Relaxed structures from a DFT study of F at the Σ3 (112)[1-10] symmetric tilt grain boundary in fcc Cu

They can include metastable forms and reference structures, such as a clean host or a free molecule. Learned potentials proposed many of the starting structures, and made any amorphous part.

A periodic cell (231 Cu and 1 F atoms), relaxed in r2SCAN with the first 20 atoms held:
232
Lattice="5.0567 6.1932 0 -5.0567 6.1932 0 0 0 42.5377" pbc="T T T"
Cu 0 0.061 0.922
Cu -1.264 4.151 0.874
Cu 1.264 4.15 0.874
Cu -2.528 6.254 0.922
Cu 0 6.254 0.922
Cu 2.528 6.254 0.922
Cu -1.264 10.344 0.874
Cu 1.264 10.344 0.874
Cu -2.529 3.63 40.982
Cu 0 3.63 40.982
Cu 2.529 3.63 40.982
Cu 0 9.823 40.982
Cu -3.793 5.758 41.424
Cu -1.264 5.758 41.424
Cu 1.264 5.758 41.424
Cu 3.793 5.758 41.424
Cu -1.264 1.926 42.401
Cu 1.264 1.926 42.401
Cu -1.264 8.119 42.401
Cu 1.264 8.119 42.401
Cu 0.001 2.331 2.026
Cu -2.527 8.524 2.026
Cu 0.001 8.524 2.026
Cu 2.53 8.524 2.026
Cu -3.791 6.583 2.96
Cu -1.262 6.583 2.961
Cu 1.266 6.583 2.96
Cu 3.794 6.583 2.96
Cu -2.525 4.498 3.24
Cu 0.003 4.498 3.24
Cu 2.532 4.498 3.238
Cu 0.003 10.691 3.238
Cu -1.262 2.538 4.214
Cu 1.267 2.538 4.214
Cu -1.262 8.732 4.214
Cu 1.266 8.731 4.214
Cu 0.002 0.49 5.035
Cu -2.527 6.683 5.035
Cu 0.002 6.684 5.035
Cu 2.53 6.684 5.035
Cu -1.263 4.619 5.56
Cu 1.266 4.619 5.56
Cu -1.263 10.813 5.56
Cu 1.265 10.812 5.559
Cu 0.001 2.587 6.402
Cu -2.527 8.779 6.403
Cu 0.001 8.78 6.403
Cu 2.529 8.78 6.403
Cu -3.793 6.71 7.163
Cu -1.264 6.71 7.163
Cu 1.263 6.71 7.163
Cu 3.792 6.71 7.163
Cu -2.531 4.65 7.809
Cu -0.002 4.65 7.808
Cu 2.526 4.65 7.808
Cu -0.002 10.843 7.809
Cu -1.266 2.597 8.591
Cu 1.263 2.596 8.591
Cu -1.266 8.79 8.591
Cu 1.262 8.79 8.591
Cu -0.002 0.53 9.327
Cu -2.531 6.724 9.328
Cu -0.004 6.724 9.327
Cu 2.525 6.723 9.327
Cu -3.797 4.663 10.023
Cu -1.269 4.664 10.021
Cu 1.26 4.663 10.022
Cu 3.788 4.663 10.022
Cu -0.003 2.605 10.78
Cu -2.531 8.798 10.781
Cu -0.005 8.799 10.781
Cu 2.523 8.798 10.78
Cu -3.796 6.736 11.506
Cu -1.27 6.737 11.512
Cu 1.257 6.735 11.506
Cu 3.787 6.735 11.504
Cu -2.535 4.674 12.218
Cu -0.006 4.673 12.218
Cu 2.524 4.673 12.22
Cu -0.008 10.867 12.22
Cu -1.271 2.614 12.971
Cu 1.262 2.612 12.976
Cu -1.27 8.808 12.983
Cu 1.254 8.804 12.976
Cu -0.009 0.554 13.686
Cu -2.537 6.747 13.698
Cu -0.007 6.747 13.698
Cu 2.523 6.747 13.686
Cu -3.801 4.679 14.398
Cu -1.272 4.681 14.405
Cu 1.256 4.679 14.398
Cu 3.785 4.682 14.414
Cu -0.009 2.619 15.175
Cu -2.535 8.815 15.195
Cu -0.011 8.815 15.195
Cu 2.519 8.812 15.175
Cu -3.807 6.75 15.869
Cu 1.259 6.75 15.869
Cu 3.783 6.749 15.873
Cu -1.274 6.756 15.877
Cu -2.539 4.685 16.578
Cu -0.009 4.686 16.578
Cu 2.52 4.687 16.584
Cu -0.011 10.88 16.586
Cu -1.274 2.618 17.397
Cu 1.269 2.636 17.406
Cu -1.275 8.847 17.44
Cu 1.239 8.829 17.405
Cu 0.009 0.593 18.018
Cu -2.537 6.774 18.04
Cu -0.012 6.775 18.04
Cu 2.499 6.787 18.018
Cu -3.776 4.681 18.736
Cu -1.273 4.682 18.737
Cu 1.23 4.682 18.735
F 3.779 4.856 19.093
Cu -0.007 2.655 19.699
Cu -2.565 8.797 19.733
Cu 0.016 8.799 19.733
Cu 2.515 8.848 19.698
Cu 3.782 6.772 20.148
Cu -3.803 6.702 20.161
Cu -1.274 6.705 20.161
Cu 1.254 6.703 20.161
Cu 1.231 4.344 21.133
Cu -1.276 4.354 21.133
Cu -1.276 10.526 21.101
Cu 1.273 10.537 21.134
Cu -1.279 2.12 22.129
Cu 1.247 2.119 22.133
Cu -1.278 8.316 22.111
Cu 1.253 8.312 22.134
Cu -2.539 6.211 22.205
Cu -0.013 6.211 22.205
Cu 2.519 6.205 22.187
Cu 5.042 6.205 22.187
Cu -2.538 3.932 23.297
Cu -0.018 3.933 23.297
Cu 2.519 3.94 23.268
Cu -0.019 10.133 23.268
Cu -3.81 5.87 24.231
Cu -1.278 5.871 24.238
Cu 1.253 5.871 24.231
Cu 3.778 5.878 24.227
Cu -0.016 1.766 24.497
Cu -2.544 7.961 24.488
Cu -0.016 7.961 24.488
Cu 2.512 7.959 24.497
Cu -1.279 3.723 25.485
Cu 1.254 3.723 25.469
Cu -1.28 9.918 25.466
Cu 1.243 9.917 25.47
Cu -2.544 5.774 26.304
Cu -0.013 5.774 26.304
Cu 2.515 5.774 26.302
Cu -0.016 11.968 26.302
Cu -1.279 1.647 26.825
Cu 1.249 1.647 26.82
Cu -1.278 7.84 26.817
Cu 1.251 7.84 26.82
Cu -2.546 3.682 27.666
Cu -0.01 3.682 27.665
Cu 2.516 3.681 27.663
Cu -0.015 9.874 27.663
Cu -3.806 5.754 28.429
Cu -1.277 5.754 28.43
Cu 1.253 5.754 28.429
Cu 3.78 5.754 28.429
Cu -0.011 1.623 29.073
Cu -2.539 7.816 29.069
Cu -0.01 7.815 29.069
Cu 2.518 7.816 29.073
Cu -1.275 3.677 29.85
Cu 1.255 3.677 29.854
Cu -1.275 9.871 29.853
Cu 1.252 9.87 29.854
Cu -2.538 5.746 30.593
Cu -0.009 5.746 30.593
Cu 2.519 5.746 30.593
Cu -0.01 11.94 30.593
Cu -1.272 1.615 31.286
Cu 1.256 1.615 31.286
Cu -1.272 7.808 31.284
Cu 1.256 7.808 31.286
Cu -2.536 3.676 32.043
Cu -0.009 3.676 32.042
Cu 2.521 3.676 32.044
Cu -0.008 9.87 32.044
Cu -3.8 5.74 32.774
Cu -1.271 5.74 32.773
Cu 1.257 5.74 32.773
Cu 3.786 5.74 32.773
Cu -0.006 1.612 33.483
Cu -2.534 7.805 33.482
Cu -0.006 7.805 33.482
Cu 2.522 7.805 33.483
Cu -1.27 3.674 34.239
Cu 1.258 3.674 34.239
Cu -1.27 9.867 34.24
Cu 1.259 9.867 34.239
Cu -2.533 5.737 34.958
Cu -0.005 5.737 34.958
Cu 2.524 5.737 34.958
Cu -0.005 11.93 34.958
Cu -1.268 1.61 35.671
Cu 1.261 1.61 35.67
Cu -1.268 7.803 35.671
Cu 1.261 7.803 35.671
Cu -2.532 3.672 36.447
Cu -0.003 3.672 36.447
Cu 2.525 3.672 36.447
Cu -0.003 9.865 36.446
Cu -3.795 5.73 37.139
Cu -1.267 5.73 37.138
Cu 1.262 5.73 37.139
Cu 3.79 5.73 37.139
Cu -0.001 1.608 37.848
Cu -2.53 7.802 37.848
Cu -0.001 7.802 37.848
Cu 2.527 7.802 37.848
Cu -1.265 3.668 38.675
Cu 1.263 3.668 38.676
Cu -1.265 9.861 38.675
Cu 1.263 9.862 38.675
Cu -2.529 5.721 39.304
Cu 0 5.721 39.303
Cu 2.528 5.72 39.304
Cu 0 11.914 39.304
Cu -1.263 1.607 40.011
Cu 1.265 1.607 40.011
Cu -1.263 7.8 40.011
Cu 1.265 7.8 40.011

A periodic cell (232 Cu and 1 F atoms), relaxed in r2SCAN with the first 20 atoms held:
233
Lattice="5.0567 6.1932 0 -5.0567 6.1932 0 0 0 42.5377" pbc="T T T"
Cu 0 0.061 0.922
Cu -1.264 4.151 0.874
Cu 1.264 4.15 0.874
Cu -2.528 6.254 0.922
Cu 0 6.254 0.922
Cu 2.528 6.254 0.922
Cu -1.264 10.344 0.874
Cu 1.264 10.344 0.874
Cu -2.529 3.63 40.982
Cu 0 3.63 40.982
Cu 2.529 3.63 40.982
Cu 0 9.823 40.982
Cu -3.793 5.758 41.424
Cu -1.264 5.758 41.424
Cu 1.264 5.758 41.424
Cu 3.793 5.758 41.424
Cu -1.264 1.926 42.401
Cu 1.264 1.926 42.401
Cu -1.264 8.119 42.401
Cu 1.264 8.119 42.401
Cu 0.001 2.322 2.016
Cu -2.527 8.515 2.016
Cu 0.001 8.515 2.016
Cu 2.53 8.515 2.016
Cu -3.791 6.566 2.945
Cu -1.263 6.566 2.945
Cu 1.265 6.566 2.945
Cu 3.794 6.566 2.945
Cu -2.526 4.481 3.229
Cu 0.002 4.481 3.23
Cu 2.531 4.482 3.23
Cu 0.002 10.675 3.229
Cu -1.262 2.511 4.192
Cu 1.266 2.511 4.193
Cu -1.263 8.704 4.193
Cu 1.266 8.704 4.192
Cu 0.001 0.454 5.009
Cu -2.528 6.647 5.009
Cu 0.001 6.647 5.009
Cu 2.529 6.647 5.008
Cu -1.265 4.582 5.536
Cu 1.264 4.582 5.536
Cu -1.265 10.776 5.536
Cu 1.264 10.775 5.536
Cu 0 2.542 6.369
Cu -2.529 8.735 6.37
Cu -0.001 8.735 6.369
Cu 2.528 8.736 6.369
Cu -3.795 6.661 7.127
Cu -1.266 6.66 7.127
Cu 1.263 6.66 7.127
Cu 3.791 6.66 7.127
Cu -2.532 4.598 7.77
Cu -0.003 4.598 7.77
Cu 2.525 4.598 7.771
Cu -0.004 10.791 7.77
Cu -1.267 2.54 8.543
Cu 1.261 2.54 8.546
Cu -1.268 8.734 8.546
Cu 1.261 8.734 8.543
Cu -0.005 0.47 9.28
Cu -2.533 6.663 9.28
Cu -0.004 6.663 9.28
Cu 2.524 6.662 9.28
Cu -1.269 4.6 9.97
Cu 1.259 4.6 9.973
Cu -1.271 10.793 9.974
Cu 1.257 10.793 9.97
Cu -0.007 2.537 10.72
Cu -2.534 8.73 10.723
Cu -0.005 8.73 10.721
Cu 2.523 8.73 10.719
Cu -3.801 6.663 11.448
Cu -1.269 6.663 11.448
Cu 1.26 6.662 11.45
Cu 3.784 6.663 11.45
Cu -2.536 4.598 12.151
Cu -0.007 4.598 12.16
Cu 2.521 4.598 12.164
Cu -0.009 10.791 12.16
Cu -1.275 2.533 12.899
Cu 1.253 2.534 12.9
Cu -1.269 8.727 12.9
Cu 1.259 8.726 12.9
Cu -0.013 0.466 13.623
Cu -2.537 6.66 13.614
Cu -0.005 6.66 13.623
Cu 2.519 6.66 13.631
Cu -1.278 4.593 14.332
Cu 1.252 4.595 14.348
Cu -1.272 10.788 14.348
Cu 1.258 10.787 14.332
Cu -0.022 2.531 15.084
Cu -2.538 8.723 15.074
Cu 0.001 8.724 15.085
Cu 2.518 8.719 15.093
Cu -3.805 6.656 15.784
Cu -1.274 6.656 15.784
Cu 1.253 6.661 15.812
Cu 3.781 6.661 15.811
Cu -2.54 4.581 16.511
Cu -0.025 4.598 16.516
Cu 2.517 4.593 16.524
Cu 0.001 10.792 16.516
Cu 1.223 2.528 17.234
Cu -1.247 8.721 17.235
Cu -1.291 2.521 17.305
Cu 1.266 8.714 17.305
Cu -2.542 6.619 17.94
Cu -0.008 0.473 17.974
Cu -0.018 6.666 17.974
Cu 2.515 6.657 17.991
Cu -1.284 4.555 18.7
Cu 1.238 4.585 18.688
Cu 1.256 10.748 18.7
Cu -1.265 10.778 18.689
Cu -2.542 8.69 19.252
Cu -0.037 2.531 19.541
Cu 0.009 8.724 19.542
Cu 2.514 8.712 19.622
Cu -3.812 6.576 20.089
Cu -1.273 6.575 20.088
Cu 1.244 6.626 20.127
Cu 3.784 6.626 20.127
Cu -1.3 4.12 21.116
Cu 1.14 4.214 21.108
Cu 1.269 10.312 21.117
Cu -1.171 10.405 21.109
F -2.546 8.741 21.256
Cu -2.544 6.012 22.113
Cu -0.036 6.049 22.103
Cu 2.514 6.03 22.109
Cu 0.006 12.241 22.102
Cu -1.284 1.96 22.334
Cu 1.253 8.153 22.335
Cu 1.171 1.862 22.747
Cu -1.202 8.055 22.747
Cu -2.544 3.899 23.359
Cu -0.034 3.923 23.371
Cu 0.002 10.116 23.372
Cu 2.513 3.959 23.45
Cu -3.8 5.975 24.217
Cu -1.287 5.975 24.216
Cu 1.239 5.988 24.185
Cu 3.788 5.988 24.185
Cu 2.514 8.04 24.72
Cu -0.05 1.852 24.823
Cu 0.021 8.045 24.823
Cu -2.543 8.05 24.863
Cu -1.293 3.889 25.574
Cu 1.232 3.891 25.581
Cu -1.26 10.084 25.581
Cu 1.265 10.082 25.574
Cu -0.013 5.947 26.336
Cu 2.515 5.952 26.312
Cu -0.013 12.141 26.336
Cu -2.541 5.948 26.353
Cu -1.287 1.812 26.996
Cu 1.243 1.811 27.023
Cu -1.267 8.004 27.023
Cu 1.263 8.006 26.996
Cu 2.516 3.862 27.748
Cu -2.54 3.861 27.765
Cu -0.018 3.859 27.757
Cu -0.006 10.053 27.758
Cu -3.806 5.918 28.5
Cu -1.273 5.918 28.5
Cu 1.256 5.918 28.487
Cu 3.778 5.918 28.487
Cu -0.016 1.779 29.198
Cu -2.538 7.974 29.198
Cu -0.003 7.972 29.198
Cu 2.518 7.973 29.194
Cu -1.273 3.831 29.937
Cu 1.255 3.831 29.929
Cu -1.274 10.025 29.929
Cu 1.254 10.025 29.937
Cu -2.537 5.886 30.665
Cu -0.006 5.886 30.662
Cu 2.52 5.886 30.658
Cu -0.011 12.079 30.662
Cu -1.273 1.748 31.376
Cu 1.256 1.748 31.373
Cu -1.271 7.941 31.373
Cu 1.258 7.941 31.376
Cu -2.536 3.8 32.112
Cu -0.006 3.8 32.111
Cu 2.521 3.8 32.108
Cu -0.008 9.993 32.111
Cu -3.8 5.853 32.834
Cu -1.27 5.853 32.835
Cu 1.258 5.853 32.833
Cu 3.785 5.853 32.833
Cu -0.005 1.716 33.546
Cu -2.534 7.91 33.545
Cu -0.005 7.909 33.546
Cu 2.523 7.909 33.548
Cu -1.269 3.768 34.293
Cu 1.26 3.768 34.293
Cu -1.269 9.961 34.293
Cu 1.259 9.961 34.294
Cu -2.532 5.821 35.004
Cu -0.003 5.821 35.004
Cu 2.524 5.821 35.004
Cu -0.005 12.014 35.004
Cu -1.267 1.685 35.714
Cu 1.261 1.685 35.714
Cu -1.268 7.878 35.714
Cu 1.261 7.878 35.715
Cu -2.531 3.736 36.486
Cu -0.003 3.736 36.486
Cu 2.525 3.736 36.487
Cu -0.003 9.929 36.486
Cu -3.795 5.785 37.168
Cu -1.266 5.786 37.168
Cu 1.262 5.786 37.169
Cu 3.79 5.786 37.169
Cu -0.001 1.654 37.873
Cu -2.529 7.847 37.873
Cu -0.001 7.847 37.873
Cu 2.527 7.847 37.873
Cu -1.265 3.7 38.701
Cu 1.264 3.7 38.701
Cu -1.265 9.893 38.701
Cu 1.264 9.893 38.701
Cu -2.528 5.746 39.315
Cu 0 5.746 39.316
Cu 2.528 5.745 39.316
Cu 0 11.939 39.315
Cu -1.263 1.619 40.02
Cu 1.265 1.619 40.021
Cu -1.263 7.812 40.021
Cu 1.265 7.812 40.02

A periodic cell (231 Cu and 1 F atoms), relaxed in r2SCAN with the first 20 atoms held:
232
Lattice="5.0567 6.1932 0 -5.0567 6.1932 0 0 0 42.5377" pbc="T T T"
Cu 0 0.061 0.922
Cu -1.264 4.151 0.874
Cu 1.264 4.15 0.874
Cu -2.528 6.254 0.922
Cu 0 6.254 0.922
Cu 2.528 6.254 0.922
Cu -1.264 10.344 0.874
Cu 1.264 10.344 0.874
Cu -2.529 3.63 40.982
Cu 0 3.63 40.982
Cu 2.529 3.63 40.982
Cu 0 9.823 40.982
Cu -3.793 5.758 41.424
Cu -1.264 5.758 41.424
Cu 1.264 5.758 41.424
Cu 3.793 5.758 41.424
Cu -1.264 1.926 42.401
Cu 1.264 1.926 42.401
Cu -1.264 8.119 42.401
Cu 1.264 8.119 42.401
Cu 0.001 2.326 2.026
Cu -2.527 8.519 2.025
Cu 0.001 8.518 2.025
Cu 2.53 8.519 2.026
Cu -3.791 6.571 2.955
Cu -1.262 6.57 2.956
Cu 1.266 6.57 2.956
Cu 3.794 6.571 2.956
Cu -2.525 4.484 3.246
Cu 0.003 4.484 3.246
Cu 2.531 4.485 3.246
Cu 0.003 10.678 3.245
Cu -1.262 2.516 4.213
Cu 1.267 2.516 4.213
Cu -1.262 8.709 4.213
Cu 1.266 8.709 4.212
Cu 0.002 0.46 5.029
Cu -2.527 6.652 5.029
Cu 0.002 6.652 5.03
Cu 2.53 6.652 5.029
Cu -1.263 4.588 5.565
Cu 1.265 4.588 5.565
Cu -1.263 10.781 5.563
Cu 1.265 10.781 5.564
Cu 0.001 2.549 6.399
Cu -2.528 8.742 6.4
Cu 0 8.742 6.4
Cu 2.529 8.742 6.4
Cu -3.793 6.668 7.158
Cu -1.265 6.668 7.158
Cu 1.264 6.668 7.159
Cu 3.792 6.668 7.159
Cu -2.53 4.606 7.809
Cu -0.002 4.606 7.809
Cu 2.527 4.606 7.808
Cu -0.002 10.799 7.808
Cu 1.262 2.55 8.586
Cu -1.266 2.55 8.585
Cu -1.266 8.743 8.587
Cu 1.262 8.743 8.586
Cu -0.003 0.481 9.323
Cu -2.531 6.674 9.322
Cu -0.003 6.674 9.322
Cu 2.525 6.673 9.323
Cu -1.268 4.612 10.022
Cu 1.261 4.611 10.018
Cu -1.268 10.805 10.019
Cu 1.26 10.804 10.018
Cu -0.004 2.55 10.773
Cu -2.533 8.743 10.774
Cu -0.004 8.743 10.774
Cu 2.525 8.743 10.774
Cu -3.797 6.677 11.5
Cu -1.269 6.678 11.503
Cu 1.258 6.678 11.501
Cu 3.788 6.677 11.501
Cu -2.537 4.612 12.215
Cu -0.003 4.612 12.214
Cu 2.523 4.613 12.215
Cu -0.007 10.806 12.214
Cu -1.271 2.549 12.967
Cu 1.258 2.55 12.966
Cu -1.27 8.745 12.967
Cu 1.258 8.743 12.966
Cu -0.006 0.487 13.682
Cu -2.536 6.679 13.685
Cu -0.006 6.679 13.685
Cu 2.521 6.68 13.682
Cu -1.272 4.613 14.394
Cu 1.263 4.613 14.405
Cu -1.271 10.809 14.407
Cu 1.251 10.806 14.405
Cu -0.007 2.552 15.169
Cu -2.535 8.743 15.169
Cu -0.009 8.743 15.169
Cu 2.52 8.745 15.169
Cu -3.806 6.681 15.864
Cu -1.273 6.687 15.862
Cu 1.26 6.681 15.864
Cu 3.784 6.686 15.859
Cu -2.534 4.616 16.57
Cu -0.013 4.617 16.57
Cu 2.526 4.609 16.598
Cu -0.015 10.802 16.597
Cu -1.274 2.547 17.389
Cu 1.249 2.547 17.379
Cu 1.259 8.74 17.38
Cu -1.274 8.752 17.399
Cu -0.014 0.487 18.033
Cu -2.535 6.685 18.028
Cu -0.014 6.686 18.029
Cu 2.522 6.681 18.034
Cu -1.274 4.603 18.743
Cu 1.24 4.602 18.734
Cu 1.268 10.795 18.735
Cu 3.783 4.636 18.785
Cu -2.597 8.708 19.617
Cu 0.048 8.709 19.618
Cu -0.01 2.583 19.683
Cu 2.517 8.775 19.682
Cu -3.819 6.624 20.152
Cu 1.268 6.625 20.152
Cu -1.275 6.65 20.158
Cu 3.782 6.717 20.157
F -1.285 9.992 20.794
Cu -1.275 4.211 21.142
Cu 1.223 4.22 21.137
Cu 1.282 10.412 21.137
Cu -2.547 6.097 22.147
Cu -0.006 6.097 22.147
Cu 2.53 6.062 22.139
Cu -0.027 12.254 22.138
Cu -1.278 1.982 22.248
Cu 1.24 1.998 22.213
Cu 1.26 8.192 22.214
Cu -1.278 8.175 22.322
Cu -2.543 3.873 23.312
Cu -0.012 3.874 23.311
Cu 2.503 3.876 23.325
Cu -0.003 10.069 23.324
Cu -3.815 5.865 24.191
Cu -1.278 5.868 24.192
Cu 1.26 5.865 24.191
Cu 3.779 5.866 24.186
Cu -0.019 1.753 24.605
Cu -2.552 7.945 24.591
Cu -0.005 7.945 24.592
Cu 2.518 7.946 24.605
Cu -1.278 3.754 25.499
Cu 1.246 3.753 25.512
Cu -1.278 9.947 25.493
Cu 1.255 9.946 25.512
Cu -2.543 5.821 26.283
Cu -0.011 5.821 26.283
Cu 2.518 5.822 26.29
Cu -0.015 12.015 26.29
Cu -1.276 1.687 26.884
Cu 1.253 1.685 26.878
Cu -1.276 7.881 26.87
Cu 1.251 7.878 26.879
Cu -2.539 3.732 27.688
Cu -0.013 3.732 27.687
Cu 2.518 3.731 27.683
Cu -0.014 9.925 27.683
Cu -3.803 5.8 28.434
Cu -1.275 5.801 28.429
Cu 1.252 5.799 28.434
Cu 3.781 5.799 28.436
Cu -0.009 1.666 29.105
Cu -2.537 7.859 29.103
Cu -0.01 7.859 29.103
Cu 2.518 7.859 29.106
Cu -1.273 3.722 29.872
Cu 1.256 3.72 29.869
Cu -1.274 9.914 29.87
Cu 1.254 9.914 29.869
Cu -2.536 5.785 30.604
Cu -0.009 5.785 30.603
Cu 2.52 5.784 30.604
Cu -0.008 11.978 30.604
Cu -1.271 1.652 31.306
Cu 1.258 1.651 31.306
Cu -1.271 7.844 31.306
Cu 1.257 7.844 31.306
Cu -2.536 3.71 32.057
Cu -0.006 3.71 32.057
Cu 2.522 3.71 32.057
Cu -0.007 9.904 32.057
Cu -3.798 5.771 32.784
Cu -1.27 5.771 32.785
Cu 1.258 5.771 32.784
Cu 3.786 5.771 32.785
Cu -0.005 1.64 33.496
Cu -2.533 7.833 33.496
Cu -0.005 7.833 33.496
Cu 2.523 7.833 33.496
Cu -1.269 3.699 34.25
Cu 1.26 3.699 34.251
Cu -1.269 9.893 34.25
Cu 1.26 9.892 34.251
Cu -2.532 5.759 34.967
Cu -0.003 5.759 34.967
Cu 2.525 5.759 34.967
Cu -0.003 11.953 34.967
Cu -1.267 1.63 35.68
Cu 1.262 1.63 35.68
Cu -1.267 7.823 35.68
Cu 1.261 7.823 35.68
Cu -2.531 3.689 36.454
Cu -0.002 3.689 36.454
Cu 2.526 3.689 36.455
Cu -0.002 9.882 36.455
Cu -3.794 5.745 37.145
Cu -1.266 5.745 37.144
Cu 1.263 5.745 37.145
Cu 3.791 5.745 37.145
Cu 0 1.62 37.853
Cu -2.529 7.814 37.853
Cu 0 7.814 37.853
Cu 2.528 7.814 37.853
Cu -1.264 3.677 38.681
Cu 1.264 3.677 38.681
Cu -1.264 9.87 38.681
Cu 1.264 9.87 38.681
Cu -2.528 5.727 39.306
Cu 0 5.728 39.306
Cu 2.528 5.727 39.306
Cu 0 11.92 39.306
Cu -1.262 1.61 40.012
Cu 1.266 1.61 40.013
Cu -1.262 7.803 40.013
Cu 1.266 7.804 40.013
